Relaxed structures: Pnma SrCO3(101) on Pnna GeAsSe(001)

1 cell of SrCO3(101) on 1 of GeAsSe(001), with [010] along [100]; the film is strained by −0.3% and −0.9% in the plane and +1.7% along its normal. The learned potential PET-MAD placed the film on the substrate, for up to three pairs of terminations. DFT then relaxed up to 6 Å on each side of the interface, with the rest of the substrate held and the rest of the film rigid, and the same atoms of each slab alone.

The interface (16 As, 16 C, 16 Ge, 48 O, 16 Se and 16 Sr atoms), relaxed in r2SCAN+rVV10:
128
Lattice="5.0911 0 0 0 10.1889 0 0 0 56" pbc="T T F"
Se 4.739 1.583 6.865
Se 2.9 8.609 6.863
As 2.148 4.232 7.14
As 0.402 5.965 7.139
Ge 3.823 0 8.347
Ge 1.03 2.556 8.539
Ge 1.521 7.64 8.541
Ge 3.821 5.096 8.743
As 2.145 0.879 9.939
As 0.406 9.315 9.945
Se 4.718 3.491 10.219
Se 2.925 6.698 10.218
Se 2.181 3.502 12.842
Se 0.365 6.687 12.842
As 4.691 0.873 13.077
As 2.945 9.316 13.077
Ge 1.273 5.094 14.328
Ge 3.595 2.547 14.503
Ge 4.041 7.642 14.503
Ge 1.273 0 14.679
As 4.691 4.222 15.929
As 2.945 5.967 15.929
Se 2.181 1.592 16.164
Se 0.365 8.597 16.164
Se 4.726 1.592 18.763
Se 2.91 8.597 18.763
As 2.146 4.222 18.998
As 0.4 5.967 18.998
Ge 3.818 0 20.249
Ge 1.05 2.547 20.425
Ge 1.496 7.642 20.425
Ge 3.818 5.094 20.6
As 2.146 0.873 21.851
As 0.4 9.316 21.851
Se 4.726 3.502 22.086
Se 2.91 6.687 22.086
Se 2.181 3.445 24.666
Se 0.4 6.746 24.716
As 4.683 0.809 25.028
As 2.909 9.29 25.041
Ge 1.252 5.052 26.118
Ge 3.577 2.531 26.365
Ge 4.069 7.627 26.415
Ge 1.246 10.147 26.672
As 2.96 5.884 27.706
As 4.724 4.177 27.762
Se 2.156 1.634 28.071
Se 0.275 8.595 28.167
O 0.894 4.319 30.624
O 3.735 4.296 30.632
C 4.856 4.838 30.937
Sr 2.3 6.485 31.004
O 1.2 8.748 31.373
O 3.425 8.726 31.388
O 4.845 5.985 31.554
Sr 2.31 2.578 31.741
C 2.317 9.293 31.686
O 2.322 0.207 32.381
O 4.86 2.036 32.413
C 4.858 3.013 33.246
Sr 4.858 9.801 33.215
O 2.311 6.41 33.456
O 0.879 3.53 33.642
O 3.744 3.526 33.643
C 2.312 7.514 34.125
Sr 4.856 5.889 34.154
O 1.198 8.046 34.484
O 3.425 8.042 34.49
O 0.882 0.896 35.331
O 3.742 0.895 35.331
Sr 2.312 3.056 35.723
C 4.857 1.375 35.758
O 1.193 5.449 36.206
O 3.437 5.446 36.21
Sr 2.312 9.3 36.535
O 4.857 2.374 36.572
C 2.315 5.925 36.631
O 4.856 8.9 37.228
O 2.314 6.836 37.538
C 4.857 9.813 38.132
O 2.31 3.181 38.19
Sr 4.859 6.433 38.232
O 0.887 0.101 38.558
O 3.735 0.103 38.555
C 2.313 4.155 39.018
Sr 4.859 2.482 39.061
O 1.19 4.624 39.455
O 3.436 4.621 39.458
O 0.89 7.742 40.234
O 3.737 7.739 40.228
Sr 2.312 9.881 40.623
C 4.858 8.211 40.667
O 1.193 2.076 41.125
O 3.437 2.072 41.129
C 2.315 2.552 41.55
Sr 2.312 5.926 41.454
O 4.857 9.189 41.491
O 4.856 5.527 42.147
O 2.314 3.462 42.457
C 4.857 6.44 43.051
O 2.31 9.997 43.109
Sr 4.859 3.06 43.151
O 0.887 6.916 43.477
O 3.735 6.919 43.474
C 2.313 0.782 43.937
Sr 4.859 9.297 43.98
O 1.2 1.261 44.375
O 3.429 1.256 44.373
O 0.882 4.302 45.192
O 3.75 4.3 45.195
Sr 2.314 6.459 45.536
C 4.862 4.833 45.551
O 1.206 8.815 46.061
O 3.427 8.811 46.064
O 4.861 5.943 46.207
Sr 2.313 2.554 46.491
C 2.317 9.331 46.457
O 2.318 0.12 47.285
O 4.864 1.961 47.391
C 4.862 3.105 48.017
Sr 4.861 9.761 47.965
O 2.315 6.435 48.129
O 0.88 3.679 48.284
O 3.75 3.672 48.29
Sr 4.861 5.941 48.644
C 2.315 7.551 48.807
O 1.19 8.062 49.134
O 3.439 8.063 49.135

The strained slab of Pnma SrCO3(101) alone (16 C, 48 O and 16 Sr atoms), relaxed in r2SCAN+rVV10:
80
Lattice="5.0911 0 0 0 10.1889 0 0 0 32" pbc="T T F"
O 0.894 4.28 6.723
O 3.732 4.282 6.721
C 4.859 4.795 7.045
Sr 2.313 6.418 7.184
O 1.203 8.684 7.548
O 3.426 8.676 7.559
O 4.86 5.918 7.716
C 2.315 9.247 7.838
Sr 2.315 2.578 7.878
O 2.317 0.191 8.486
O 4.861 2.031 8.564
C 4.861 3.01 9.394
Sr 4.861 9.79 9.356
O 2.317 6.4 9.623
O 0.883 3.526 9.79
O 3.747 3.527 9.788
Sr 4.862 5.883 10.303
C 2.317 7.509 10.285
O 1.203 8.041 10.642
O 3.43 8.038 10.647
O 0.887 0.89 11.482
O 3.746 0.89 11.48
C 4.862 1.369 11.909
Sr 2.316 3.051 11.872
O 1.198 5.441 12.36
O 3.442 5.437 12.364
O 4.862 2.365 12.726
Sr 2.317 9.291 12.689
C 2.32 5.916 12.785
O 4.861 8.891 13.383
O 2.319 6.827 13.692
O 2.315 3.172 14.344
C 4.862 9.805 14.287
Sr 4.865 6.424 14.387
O 0.892 0.092 14.712
O 3.741 0.095 14.71
Sr 4.864 2.473 15.216
C 2.318 4.146 15.172
O 1.195 4.615 15.609
O 3.441 4.612 15.613
O 0.896 7.733 16.389
O 3.742 7.731 16.383
C 4.863 8.203 16.821
Sr 2.318 9.873 16.777
O 1.198 2.067 17.279
O 3.442 2.064 17.283
Sr 2.317 5.918 17.608
O 4.862 9.181 17.645
C 2.32 2.543 17.704
O 4.861 5.518 18.302
O 2.319 3.454 18.611
C 4.862 6.432 19.206
Sr 4.865 3.051 19.306
O 2.315 9.988 19.263
O 0.892 6.908 19.631
O 3.741 6.91 19.629
C 2.318 0.773 20.091
Sr 4.864 9.288 20.134
O 3.434 1.247 20.528
O 1.205 1.252 20.529
O 0.888 4.293 21.346
O 3.755 4.292 21.349
C 4.867 4.824 21.705
Sr 2.319 6.45 21.69
O 1.211 8.807 22.215
O 3.432 8.802 22.218
O 4.866 5.935 22.362
Sr 2.319 2.545 22.645
C 2.322 9.322 22.611
O 2.323 0.112 23.439
O 4.869 1.952 23.545
Sr 4.867 9.752 24.119
C 4.867 3.097 24.171
O 2.32 6.426 24.284
O 0.885 3.67 24.439
O 3.755 3.664 24.444
Sr 4.866 5.932 24.798
C 2.32 7.542 24.962
O 1.195 8.054 25.288
O 3.444 8.054 25.289
